Relaxed structures from a DFT study of interstitial H in amorphous Ga-Zn oxide (Ga:Zn = 5:1)

They can include metastable forms and reference structures, such as a clean host or a free molecule. Learned potentials proposed many of the starting structures, and made any amorphous part.

A periodic cell (Ga60O102Zn12), relaxed in r2SCAN:
174
Lattice="12.7669 0 0 0 12.7669 0 0 0 12.7669" pbc="T T T"
O 5.459 11.551 0.03
O 10.977 3.941 0.138
O 12.243 12.192 0.1
O 0.784 5.236 0.206
Ga 3.673 7.083 0.162
O 7.582 0.53 0.316
O 0.572 2.219 0.322
O 11.958 9.228 0.311
Ga 11.805 1.168 0.43
Ga 5.888 9.819 0.356
Ga 1.181 8.986 0.56
O 2.697 0.279 0.69
Ga 7.176 2.302 0.658
Ga 1.279 11.803 0.682
Zn 10.942 10.904 0.818
O 10.556 6.542 0.936
O 4.617 8.604 0.967
O 5.906 3.951 1.05
O 2.831 3.116 1.231
O 7.571 9.802 1.171
Zn 4.436 12.569 1.319
O 8.07 6.013 1.359
Zn 8.243 11.82 1.387
O 3.013 6.129 1.608
Ga 1.764 1.61 1.694
O 0.537 7.675 1.821
Ga 11.444 8.017 1.751
Ga 4.505 3.049 1.918
Ga 11.221 3.666 1.935
O 1.662 10.298 1.864
Ga 1.088 5.907 1.969
O 11.143 1.827 2.078
O 0.694 0.112 2.216
O 5.17 1.382 2.263
Ga 6.66 5.258 2.272
O 10.114 9.349 2.258
O 7.882 2.199 2.426
O 12.744 4.361 2.619
Ga 9.627 6.149 2.628
O 10.134 11.946 2.593
Ga 8.16 8.895 2.709
O 5.337 6.436 2.837
Ga 4.875 8.209 2.766
O 9.822 4.34 2.925
O 4.377 11.318 2.947
O 7.188 12.118 3.065
Ga 6.695 1.092 3.318
Ga 2.775 10.453 3.316
Ga 3.652 5.646 3.372
O 11.226 7.022 3.362
O 6.321 9.123 3.379
Ga 10.569 0.766 3.464
O 1.585 2.109 3.622
O 4.299 3.903 3.551
O 8.481 7.261 3.602
O 1.763 5.545 3.725
Ga 5.992 10.904 3.727
O 6.992 4.293 3.801
O 3.406 8.747 3.753
Ga 10.243 10.539 3.83
Ga 8.6 3.293 3.917
Ga 0.988 0.349 3.977
Ga 0.794 3.76 4.221
O 8.672 9.665 4.469
O 12.028 0.409 4.612
O 9.343 1.601 4.554
O 1.917 11.633 4.589
O 11.702 9.811 4.738
Ga 11.826 7.918 4.82
Ga 5.523 3.503 4.921
O 6.348 1.756 5.015
O 12 3.133 5.225
O 3.741 6.302 5.169
Ga 8.714 7.927 5.408
O 6.493 11.001 5.5
O 9.963 11.643 5.518
O 9.068 4.099 5.583
Ga 1.898 6.153 5.641
O 0.534 7.386 5.684
Zn 3.737 8.327 5.688
O 1.6 4.327 5.883
O 10.433 7.502 6.004
O 4.13 2.529 6.122
O 3.71 10.239 6.124
Ga 8.309 10.876 6.102
Ga 12.23 1.447 6.175
Zn 9.201 0.784 6.332
Ga 10.649 3.733 6.33
Ga 11.7 10.905 6.346
O 6.089 4.367 6.424
O 7.471 6.997 6.353
Ga 2.146 11.13 6.395
Zn 5.149 5.98 6.592
O 1.23 1.609 6.711
Zn 7.881 5.11 6.681
Ga 5.546 1.509 6.797
Ga 2.49 2.976 6.81
O 0.708 10.056 6.807
Ga 5.242 10.907 6.821
O 5.055 7.898 7.072
O 8.403 9.279 7.075
O 10.643 1.958 7.223
O 2.497 7.508 7.194
O 12.248 12.521 7.16
O 8.119 12.307 7.35
O 4.975 12.611 7.39
O 10.957 4.99 7.611
Ga 10.972 6.837 7.649
Ga 6.774 8.311 7.625
Ga 0.907 8.388 7.621
O 2.453 12.264 7.778
O 10.906 10.265 7.882
O 6.576 1.936 8.17
O 6.051 10.07 8.229
Ga 0.916 0.312 8.312
O 12.501 7.295 8.41
O 2.515 3.643 8.506
O 4.657 5.711 8.502
O 8.025 4.854 8.621
Ga 3.727 7.32 8.614
Ga 9.519 9.336 8.742
Zn 6.505 3.693 8.754
O 9.697 7.452 8.87
Ga 3.993 12.518 9
Ga 10.985 1.554 9.117
Ga 7.512 12.013 9.072
O 0.053 1.67 9.234
O 7.071 7.578 9.274
Zn 10.981 4.531 9.45
Ga 11.586 11.154 9.408
O 1.456 8.853 9.515
Ga 3.562 4.711 9.615
O 0.553 11.655 9.614
Zn 1.094 3.226 9.721
Ga 8.41 6.286 9.658
O 8.385 10.452 9.684
O 3.368 1.188 9.825
O 2.521 6.263 9.831
O 3.53 10.902 9.838
O 10.537 12.651 9.774
O 10.05 2.89 9.892
Ga 5.214 10.067 9.948
O 4.491 8.327 9.955
O 5.797 11.957 9.995
O 5.166 3.811 10.316
O 10.891 9.727 10.303
Ga 1.81 10.473 10.313
O 7.909 0.37 10.506
O 12.581 4.406 10.502
Ga 1.257 7.319 10.572
Ga 5.97 7.439 10.797
Ga 4.203 2.297 10.948
O 9.932 5.401 11.085
O 2.695 3.513 11.15
O 7.446 6.205 11.332
O 12.325 7.078 11.316
Ga 9.471 0.02 11.373
O 6.36 9.277 11.4
Ga 11.147 8.461 11.532
Zn 8.419 9.791 11.548
Ga 6.36 0.085 11.673
Ga 9.692 3.242 11.686
Zn 6.244 4.643 11.834
O 4.947 6.308 11.905
O 9.368 8.138 11.889
Ga 11.905 5.329 11.975
O 5.414 1.638 12.143
O 1.544 10.467 12.12
O 10.291 1.453 12.177
O 7.94 3.425 12.19
O 2.155 7.834 12.209
Ga 8.981 6.403 12.493
O 9.371 11.3 12.469
Ga 1.653 3.681 12.632

A periodic cell (Ga60HO102Zn12, charge -1), relaxed in r2SCAN:
175
Lattice="12.7669 0 0 0 12.7669 0 0 0 12.7669" pbc="T T T"
O 5.484 11.536 0.093
O 12.246 12.16 0.146
O 10.934 3.928 0.155
Ga 3.646 7.132 0.238
O 7.718 0.443 0.272
O 0.717 5.218 0.259
O 11.971 9.204 0.333
O 0.523 2.215 0.402
Ga 5.871 9.796 0.415
Ga 11.789 1.125 0.51
Ga 7.138 2.207 0.573
Ga 1.171 8.986 0.599
Ga 1.274 11.801 0.738
O 2.681 0.27 0.775
Zn 10.957 10.867 0.862
O 10.553 6.51 0.958
O 5.862 4.029 1.077
O 4.541 8.673 1.069
O 7.573 9.732 1.192
O 2.785 3.133 1.267
Zn 4.42 12.544 1.339
O 8.055 6.037 1.392
Zn 8.289 11.759 1.415
O 2.977 6.14 1.647
Ga 1.743 1.614 1.742
Ga 11.442 7.98 1.773
Ga 4.485 3.079 1.879
O 0.534 7.67 1.869
O 1.655 10.291 1.91
O 5.252 1.42 2.042
Ga 11.199 3.626 1.951
Ga 1.047 5.883 2.002
O 11.085 1.788 2.137
O 0.666 0.106 2.27
O 7.882 2.196 2.348
Ga 6.641 5.273 2.302
O 10.122 9.305 2.272
O 10.122 11.903 2.613
O 12.708 4.332 2.664
Ga 9.616 6.121 2.655
Ga 8.143 8.855 2.75
O 9.803 4.315 2.938
O 5.312 6.452 2.882
Ga 4.846 8.223 2.85
O 4.37 11.352 3.009
O 7.162 12.109 3.012
Ga 6.689 1.096 3.232
Ga 3.629 5.627 3.384
O 11.225 6.973 3.382
O 6.305 9.138 3.427
Ga 2.769 10.477 3.359
Ga 10.494 0.72 3.536
O 4.263 3.878 3.55
O 8.475 7.226 3.643
O 1.58 2.102 3.663
O 6.968 4.286 3.809
O 1.738 5.522 3.75
Ga 10.268 10.478 3.847
Ga 6 10.928 3.769
Ga 8.553 3.262 3.884
O 3.394 8.786 3.853
Ga 0.961 0.359 4.033
Ga 0.768 3.737 4.26
O 8.674 9.624 4.476
O 11.992 0.393 4.639
O 9.234 1.564 4.58
O 1.915 11.645 4.635
O 11.763 9.753 4.72
Ga 11.842 7.874 4.83
O 6.229 1.715 4.87
Ga 5.48 3.421 4.91
O 11.97 3.108 5.25
O 3.723 6.312 5.171
Ga 8.725 7.913 5.445
O 6.562 11.06 5.523
O 10.031 11.544 5.482
O 9.04 4.064 5.574
Ga 1.895 6.131 5.656
O 0.539 7.357 5.718
Zn 3.742 8.373 5.779
O 1.607 4.302 5.904
O 10.449 7.472 6.022
Ga 8.393 10.883 6.131
Ga 12.141 1.407 6.211
O 4.159 2.503 6.205
O 3.793 10.307 6.203
Ga 10.618 3.709 6.332
Ga 11.707 10.879 6.329
O 6.079 4.327 6.412
O 7.469 6.973 6.369
Ga 2.189 11.144 6.432
Zn 8.719 1.138 6.47
Zn 5.13 5.948 6.53
O 1.181 1.583 6.675
Zn 7.881 5.079 6.684
Ga 2.481 2.935 6.839
O 0.757 10.057 6.827
Ga 5.33 11.027 6.859
H 7.335 1.913 7.031
Ga 5.632 1.68 7.078
O 5.069 7.823 7.124
O 8.432 9.249 7.083
O 10.56 1.945 7.236
O 2.517 7.526 7.223
O 12.229 12.485 7.189
O 8.197 12.222 7.44
O 10.9 4.96 7.621
O 5.118 12.697 7.554
Ga 11.002 6.796 7.66
Ga 6.797 8.286 7.652
Ga 0.921 8.394 7.66
O 2.489 12.345 7.77
O 10.95 10.206 7.877
O 6.083 10.056 8.231
Ga 0.898 0.319 8.296
O 12.532 7.258 8.417
O 2.444 3.566 8.535
O 4.558 5.543 8.47
O 7.937 4.864 8.633
Ga 3.76 7.242 8.623
O 5.7 2.328 8.807
Zn 6.125 4.223 8.768
Ga 9.588 9.265 8.756
O 9.717 7.396 8.876
Ga 3.951 12.52 9.044
Ga 10.915 1.503 9.116
Ga 7.545 11.797 9.114
O 12.751 1.649 9.202
O 7.069 7.537 9.302
Ga 11.616 11.133 9.393
Zn 10.873 4.478 9.455
O 1.402 8.873 9.559
O 0.58 11.663 9.611
Ga 8.428 6.249 9.706
O 8.414 10.284 9.734
Zn 1.004 3.168 9.79
Ga 3.361 4.652 9.76
O 2.506 6.308 9.83
O 3.515 10.851 9.784
O 10.551 12.595 9.807
O 9.973 2.827 9.914
Ga 5.194 10.021 9.946
O 4.513 8.277 9.952
O 3.42 1.088 10.079
O 5.84 11.835 10.069
O 10.965 9.68 10.284
Ga 1.806 10.481 10.353
O 7.952 0.26 10.46
Ga 4.784 2.211 10.457
O 12.464 4.402 10.482
O 5.007 4.06 10.591
Ga 1.23 7.33 10.591
Ga 5.996 7.451 10.861
O 2.439 3.606 11.094
O 9.878 5.404 11.076
O 12.314 7.058 11.339
O 7.438 6.208 11.375
Ga 9.475 12.737 11.419
O 6.341 9.267 11.453
Ga 11.155 8.451 11.555
Zn 8.402 9.728 11.622
Ga 9.672 3.176 11.722
Ga 6.439 12.742 11.687
O 9.387 8.104 11.913
O 5.673 1.644 11.986
Zn 6.212 4.715 11.983
Ga 11.876 5.305 11.982
O 4.994 6.44 12.061
O 10.319 1.408 12.193
O 2.131 7.839 12.237
O 1.57 10.478 12.162
O 7.951 3.441 12.251
Ga 8.976 6.376 12.524
O 9.411 11.218 12.478
Ga 1.617 3.67 12.655

A periodic cell (Ga60HO102Zn12, charge -1), relaxed in HSE06:
175
Lattice="12.7669 0 0 0 12.7669 0 0 0 12.7669" pbc="T T T"
O 5.504 11.536 0.1
O 10.939 3.938 0.153
O 12.248 12.161 0.168
O 7.739 0.438 0.259
O 0.723 5.2 0.263
Ga 3.662 7.142 0.254
O 11.97 9.19 0.333
O 0.531 2.206 0.405
Ga 5.887 9.795 0.415
Ga 11.794 1.125 0.511
Ga 7.16 2.198 0.557
Ga 1.165 8.985 0.611
Ga 1.273 11.795 0.746
O 2.678 0.258 0.782
Zn 10.956 10.858 0.861
O 10.539 6.521 0.969
O 5.853 4.047 1.075
O 4.566 8.671 1.078
O 7.582 9.733 1.195
O 2.794 3.117 1.263
Zn 4.423 12.541 1.338
O 8.052 6.031 1.391
Zn 8.291 11.76 1.42
Ga 1.747 1.604 1.742
O 2.983 6.146 1.65
Ga 11.437 7.979 1.778
Ga 4.493 3.082 1.874
Ga 11.197 3.631 1.948
O 0.527 7.66 1.866
O 1.663 10.286 1.914
O 5.252 1.425 2.026
Ga 1.052 5.88 1.997
O 11.087 1.794 2.131
O 0.677 0.101 2.275
O 7.874 2.201 2.335
Ga 6.638 5.274 2.301
O 10.134 9.317 2.282
O 10.12 11.906 2.63
O 12.701 4.332 2.668
Ga 9.612 6.125 2.651
Ga 8.152 8.867 2.753
O 9.804 4.32 2.936
O 5.312 6.457 2.888
Ga 4.859 8.229 2.861
O 4.369 11.357 3.017
O 7.15 12.118 3.006
Ga 6.682 1.105 3.216
Ga 3.633 5.625 3.381
O 11.218 6.985 3.386
O 6.313 9.154 3.42
Ga 2.774 10.48 3.364
Ga 10.498 0.728 3.531
O 4.277 3.884 3.543
O 8.48 7.239 3.632
O 1.576 2.093 3.659
O 1.744 5.502 3.733
O 6.974 4.282 3.8
Ga 6 10.937 3.77
Ga 8.556 3.265 3.877
O 3.414 8.799 3.858
Ga 10.27 10.484 3.859
Ga 0.958 0.354 4.035
Ga 0.763 3.722 4.253
O 8.678 9.625 4.477
O 11.991 0.41 4.634
O 9.233 1.569 4.566
O 1.915 11.645 4.64
O 11.756 9.754 4.738
O 6.216 1.714 4.847
Ga 11.844 7.876 4.833
Ga 5.486 3.414 4.904
O 3.699 6.316 5.166
O 11.973 3.111 5.264
Ga 8.728 7.918 5.436
O 6.559 11.062 5.522
O 10.027 11.534 5.496
O 9.038 4.052 5.576
Ga 1.879 6.118 5.624
O 0.548 7.351 5.7
Zn 3.73 8.381 5.795
O 1.608 4.293 5.886
O 10.447 7.476 6.017
Ga 8.387 10.882 6.139
Ga 12.143 1.41 6.212
O 4.157 2.504 6.214
O 3.79 10.318 6.211
Ga 10.614 3.706 6.335
Ga 11.698 10.871 6.345
O 6.066 4.339 6.394
O 7.481 6.984 6.364
Ga 2.184 11.143 6.436
Zn 8.715 1.138 6.46
Zn 5.093 5.941 6.529
O 1.18 1.58 6.678
Zn 7.869 5.082 6.669
Ga 2.473 2.933 6.837
O 0.756 10.054 6.835
Ga 5.33 11.032 6.859
H 7.306 1.917 7.002
Ga 5.613 1.675 7.088
O 5.071 7.813 7.12
O 8.427 9.253 7.084
O 10.562 1.942 7.238
O 2.518 7.544 7.238
O 12.232 12.482 7.172
O 8.175 12.226 7.438
O 10.897 4.962 7.616
Ga 6.795 8.279 7.646
O 5.097 12.695 7.559
Ga 10.992 6.795 7.651
Ga 0.929 8.4 7.681
O 2.472 12.335 7.784
O 10.941 10.221 7.895
O 6.073 10.05 8.222
Ga 0.879 0.303 8.295
O 12.512 7.282 8.395
O 2.438 3.571 8.527
O 4.547 5.54 8.47
O 7.929 4.877 8.625
Ga 3.762 7.241 8.625
O 5.721 2.331 8.805
Zn 6.12 4.229 8.759
Ga 9.585 9.259 8.75
O 9.709 7.393 8.867
Ga 3.936 12.516 9.048
Ga 10.914 1.498 9.119
Ga 7.554 11.793 9.118
O 12.747 1.637 9.198
O 7.066 7.541 9.3
Ga 11.601 11.126 9.42
Zn 10.851 4.48 9.452
O 1.398 8.873 9.58
O 0.567 11.65 9.614
Ga 8.418 6.254 9.703
O 8.418 10.278 9.727
Zn 0.998 3.165 9.78
Ga 3.353 4.648 9.759
O 2.513 6.311 9.839
O 3.515 10.857 9.806
O 10.553 12.598 9.823
O 9.973 2.82 9.918
O 4.52 8.281 9.944
Ga 5.197 10.022 9.939
O 3.452 1.093 10.085
O 5.852 11.823 10.069
O 10.961 9.663 10.291
Ga 4.817 2.21 10.45
Ga 1.802 10.484 10.363
O 7.956 0.249 10.461
O 12.447 4.388 10.469
O 4.998 4.057 10.588
Ga 1.259 7.338 10.622
Ga 5.999 7.462 10.86
O 2.421 3.615 11.088
O 9.875 5.408 11.075
O 12.333 7.048 11.342
O 7.436 6.213 11.371
Ga 9.469 12.747 11.435
O 6.342 9.269 11.454
Ga 11.161 8.43 11.555
Zn 8.423 9.723 11.613
Ga 9.681 3.181 11.722
Ga 6.447 12.733 11.685
O 9.395 8.094 11.911
O 5.703 1.642 11.977
Zn 6.198 4.726 11.984
Ga 11.896 5.291 11.968
O 4.993 6.456 12.055
O 10.329 1.414 12.192
O 1.558 10.475 12.17
O 7.964 3.441 12.254
O 2.143 7.846 12.26
Ga 8.974 6.371 12.524
O 9.418 11.22 12.476
Ga 1.628 3.656 12.659

A periodic cell (Ga60O102Zn12), relaxed in r2SCAN:
174
Lattice="12.7669 0 0 0 12.7669 0 0 0 12.7669" pbc="T T T"
O 10.963 3.96 0.104
O 5.487 11.552 0.087
O 12.253 12.185 0.091
O 0.755 5.229 0.224
Ga 3.654 7.117 0.19
O 7.698 0.471 0.319
O 0.573 2.233 0.334
O 11.959 9.218 0.317
Ga 11.827 1.166 0.419
Ga 5.887 9.809 0.395
Ga 7.188 2.24 0.602
Ga 1.169 8.989 0.574
Ga 1.279 11.808 0.705
O 2.702 0.267 0.761
Zn 10.963 10.895 0.819
O 10.536 6.535 0.952
O 4.581 8.643 1.018
O 5.896 3.958 1.059
O 7.58 9.795 1.195
O 2.817 3.136 1.26
O 8.048 6.038 1.384
Zn 8.281 11.794 1.441
Zn 4.433 12.546 1.362
O 2.99 6.149 1.619
Ga 1.755 1.623 1.702
O 0.53 7.681 1.841
Ga 11.435 8.003 1.759
Ga 4.502 3.051 1.901
Ga 11.206 3.674 1.899
O 1.648 10.298 1.884
O 11.114 1.833 2.046
Ga 1.062 5.904 1.968
O 0.654 0.124 2.216
O 5.195 1.386 2.233
Ga 6.646 5.248 2.278
O 10.116 9.337 2.273
O 7.843 2.183 2.425
O 12.709 4.367 2.623
Ga 9.614 6.143 2.641
O 10.127 11.935 2.593
Ga 8.159 8.877 2.727
Ga 4.863 8.204 2.803
O 9.803 4.329 2.903
O 5.325 6.431 2.853
O 4.373 11.322 2.988
O 7.175 12.128 3.098
Ga 2.768 10.453 3.329
Ga 10.566 0.773 3.435
Ga 6.678 1.1 3.37
Ga 3.634 5.632 3.358
O 11.223 7.006 3.37
O 6.318 9.117 3.396
O 4.295 3.894 3.548
O 1.569 2.11 3.628
O 8.484 7.256 3.63
O 1.749 5.529 3.718
Ga 5.995 10.897 3.746
O 6.977 4.278 3.81
O 3.403 8.761 3.799
Ga 10.242 10.533 3.834
Ga 8.591 3.275 3.887
Ga 0.974 0.35 3.975
Ga 0.765 3.76 4.21
O 9.325 1.575 4.534
O 8.671 9.67 4.475
O 12.006 0.391 4.597
O 1.912 11.639 4.597
O 11.704 9.812 4.738
Ga 11.827 7.915 4.815
Ga 5.513 3.497 4.919
O 6.315 1.749 5.115
O 3.724 6.306 5.15
O 11.972 3.106 5.195
Ga 8.72 7.938 5.425
O 6.499 10.993 5.517
O 9.956 11.633 5.538
O 9.053 4.068 5.559
Ga 1.883 6.159 5.626
O 0.55 7.417 5.668
Zn 3.723 8.351 5.729
O 1.53 4.348 5.882
O 10.441 7.503 6.007
O 4.07 2.578 6.104
Ga 8.305 10.866 6.123
Ga 12.211 1.434 6.154
O 3.729 10.267 6.172
Zn 9.26 0.71 6.3
Ga 10.633 3.703 6.304
O 7.453 7.001 6.337
Ga 11.718 10.883 6.344
O 6.105 4.379 6.417
Ga 2.151 11.142 6.399
Zn 5.141 6.001 6.507
O 1.207 1.603 6.679
Zn 7.933 5.135 6.652
Ga 2.424 3.011 6.813
O 0.727 10.057 6.814
Ga 5.267 10.941 6.846
Ga 5.405 1.594 6.917
O 5.06 7.87 7.1
O 8.418 9.262 7.081
O 12.248 12.505 7.138
O 10.629 1.931 7.209
O 2.51 7.512 7.193
O 8.097 12.312 7.378
O 5.041 12.639 7.469
O 10.921 4.969 7.574
Ga 10.993 6.808 7.637
Ga 6.79 8.291 7.65
Ga 0.921 8.388 7.63
O 2.46 12.312 7.761
O 10.924 10.248 7.877
O 6.08 10.063 8.232
Ga 0.893 0.322 8.286
O 4.584 5.58 8.437
O 12.527 7.26 8.387
O 5.939 2.25 8.544
O 2.465 3.621 8.502
Zn 6.172 4.223 8.606
O 7.99 4.882 8.588
Ga 3.756 7.262 8.604
Ga 9.577 9.279 8.749
O 9.715 7.413 8.855
Ga 3.934 12.489 9.014
Ga 10.962 1.533 9.118
Ga 7.542 11.859 9.096
O 0.027 1.66 9.217
O 7.078 7.54 9.291
Zn 10.89 4.509 9.412
Ga 11.611 11.134 9.405
O 1.413 8.87 9.525
O 0.573 11.663 9.6
Ga 3.426 4.663 9.731
Ga 8.438 6.251 9.697
O 8.416 10.339 9.702
Zn 1.056 3.199 9.776
O 2.531 6.313 9.809
O 3.52 10.863 9.813
O 10.555 12.617 9.766
O 3.537 1.201 9.891
O 9.986 2.855 9.864
O 4.52 8.293 9.939
Ga 5.211 10.034 9.953
O 5.841 11.867 10.045
Ga 5.008 2.165 10.271
O 10.946 9.685 10.282
Ga 1.798 10.471 10.333
O 5.137 4.003 10.419
O 12.484 4.417 10.43
O 7.957 0.283 10.474
Ga 1.25 7.329 10.569
Ga 5.992 7.44 10.84
O 9.869 5.413 11.038
O 2.503 3.658 11.069
O 12.326 7.068 11.317
O 7.431 6.203 11.366
O 6.356 9.269 11.438
Ga 9.505 12.753 11.386
Ga 11.148 8.444 11.544
Zn 8.419 9.756 11.589
Ga 9.69 3.221 11.669
Ga 6.456 12.75 11.703
O 5.712 1.665 11.921
Zn 6.22 4.673 11.925
Ga 11.93 5.308 11.938
O 9.374 8.113 11.893
O 4.96 6.372 11.981
O 10.334 1.443 12.135
O 1.558 10.477 12.139
O 2.139 7.848 12.213
O 7.989 3.46 12.264
Ga 8.972 6.38 12.509
O 9.407 11.253 12.46
Ga 1.687 3.694 12.629

A periodic cell (Ga60HO102Zn12, charge +1), relaxed in r2SCAN:
175
Lattice="12.7669 0 0 0 12.7669 0 0 0 12.7669" pbc="T T T"
O 7.557 0.442 0.146
Ga 3.674 7.017 0.146
O 12.219 12.159 0.108
O 10.965 3.91 0.185
O 0.776 5.199 0.198
O 5.282 11.454 0.19
O 11.985 9.195 0.298
O 0.533 2.197 0.354
Ga 5.87 9.748 0.417
Ga 11.771 1.119 0.521
Ga 7.13 2.242 0.586
Ga 1.203 8.957 0.55
O 2.667 0.267 0.703
Ga 1.256 11.783 0.683
Zn 10.934 10.854 0.809
O 10.565 6.524 0.927
O 5.886 3.942 1.019
O 4.609 8.519 0.991
O 7.591 9.764 1.141
O 2.813 3.088 1.24
O 8.079 5.971 1.337
Zn 8.273 11.818 1.373
Zn 4.311 12.516 1.507
O 3.027 6.064 1.595
Ga 1.734 1.594 1.714
Ga 11.471 7.987 1.744
O 0.564 7.644 1.813
Ga 4.496 3.039 1.905
O 1.673 10.276 1.855
Ga 11.226 3.614 1.978
Ga 1.097 5.869 1.96
O 0.657 0.09 2.217
O 5.181 1.37 2.218
O 11.091 1.782 2.163
Ga 6.659 5.225 2.239
O 10.139 9.332 2.223
O 7.883 2.15 2.328
O 12.756 4.33 2.631
Ga 9.638 6.129 2.615
O 10.073 11.93 2.59
Ga 8.164 8.879 2.699
Ga 4.859 8.167 2.8
O 9.828 4.325 2.95
O 5.35 6.4 2.863
O 7.144 12.099 2.997
O 4.337 11.322 3.086
Ga 6.707 1.081 3.274
O 6.305 9.126 3.348
Ga 2.733 10.424 3.34
Ga 3.657 5.616 3.374
O 11.241 6.994 3.354
Ga 10.44 0.719 3.562
O 1.571 2.077 3.637
O 4.293 3.868 3.564
O 8.491 7.243 3.583
O 1.775 5.542 3.724
O 6.996 4.245 3.773
O 3.394 8.732 3.788
Ga 10.274 10.489 3.808
Ga 5.998 10.894 3.758
Ga 8.603 3.267 3.896
Ga 0.921 0.336 3.982
Ga 0.784 3.729 4.236
O 8.664 9.645 4.436
O 11.973 0.408 4.623
O 9.176 1.574 4.614
O 1.863 11.614 4.585
O 11.764 9.761 4.692
Ga 11.851 7.885 4.812
Ga 5.538 3.524 4.919
O 6.287 1.738 4.955
O 11.974 3.129 5.224
O 3.761 6.308 5.169
Ga 8.745 7.954 5.384
O 10.047 11.553 5.439
O 6.541 11.057 5.517
O 9.048 4.039 5.614
Ga 1.918 6.143 5.616
O 0.539 7.349 5.717
Zn 3.749 8.374 5.713
O 1.621 4.312 5.871
O 10.449 7.49 6.006
Ga 8.403 10.963 6.102
Ga 12.131 1.426 6.186
O 4.171 2.539 6.238
O 3.764 10.311 6.158
Ga 10.666 3.765 6.344
O 7.488 7.045 6.338
Ga 11.695 10.901 6.305
O 6.093 4.434 6.416
Ga 2.15 11.131 6.371
Zn 8.617 1.393 6.638
Zn 7.924 5.177 6.63
Zn 5.183 6.081 6.571
Ga 5.603 1.486 6.743
O 1.171 1.626 6.69
Ga 2.467 2.955 6.817
O 0.73 10.063 6.804
Ga 5.303 10.954 6.847
O 5.103 8.005 7.083
O 8.437 9.34 7.091
O 2.54 7.555 7.182
O 12.234 12.515 7.171
O 10.589 2.003 7.258
O 8.154 12.326 7.372
O 10.971 5.001 7.638
Ga 0.927 8.393 7.608
Ga 6.836 8.371 7.62
O 5.135 12.66 7.557
O 7.034 2.098 7.698
Ga 11.009 6.845 7.66
O 2.481 12.349 7.687
O 10.956 10.251 7.87
Ga 0.909 0.339 8.266
O 6.14 10.193 8.302
O 12.53 7.318 8.434
O 2.511 3.645 8.507
Zn 6.453 3.795 8.532
O 4.686 5.754 8.484
O 8.054 4.883 8.577
Ga 3.726 7.356 8.625
Ga 9.593 9.339 8.764
O 9.718 7.453 8.873
Ga 3.878 12.54 8.944
Ga 7.493 11.822 9.024
Ga 11.018 1.542 9.112
O 0.076 1.685 9.227
O 7.076 7.622 9.271
Ga 11.669 11.137 9.38
Zn 10.87 4.482 9.461
O 1.519 8.851 9.508
Ga 3.579 4.726 9.574
Ga 8.396 6.318 9.623
O 0.64 11.657 9.566
Zn 1.068 3.283 9.697
O 3.396 1.204 9.834
H 8.233 1.391 9.791
O 2.529 6.266 9.799
O 8.48 10.443 9.759
O 3.577 10.941 9.822
O 10.655 12.633 9.816
O 9.971 2.799 9.915
O 4.505 8.354 9.961
Ga 5.237 10.076 10.007
O 8.09 0.523 10.204
O 5.213 3.752 10.173
O 5.973 11.884 10.219
O 10.985 9.705 10.281
Ga 1.849 10.464 10.319
O 12.498 4.339 10.503
Ga 1.255 7.311 10.551
Ga 5.97 7.428 10.792
Ga 4.195 2.337 10.949
O 9.938 5.341 11.119
O 2.732 3.552 11.165
O 7.456 6.199 11.302
O 12.335 7.037 11.302
Ga 9.528 12.76 11.344
O 6.355 9.249 11.449
Ga 11.177 8.437 11.518
Zn 8.402 9.74 11.619
Ga 9.701 3.217 11.734
Zn 6.274 4.615 11.769
O 4.938 6.256 11.848
O 9.394 8.105 11.856
Ga 6.102 12.728 11.866
Ga 11.89 5.295 11.986
O 7.904 3.357 12.118
O 1.564 10.455 12.116
O 10.258 1.42 12.24
O 5.379 1.649 12.159
O 2.17 7.804 12.193
O 9.367 11.292 12.438
Ga 8.994 6.382 12.481
Ga 1.64 3.64 12.634
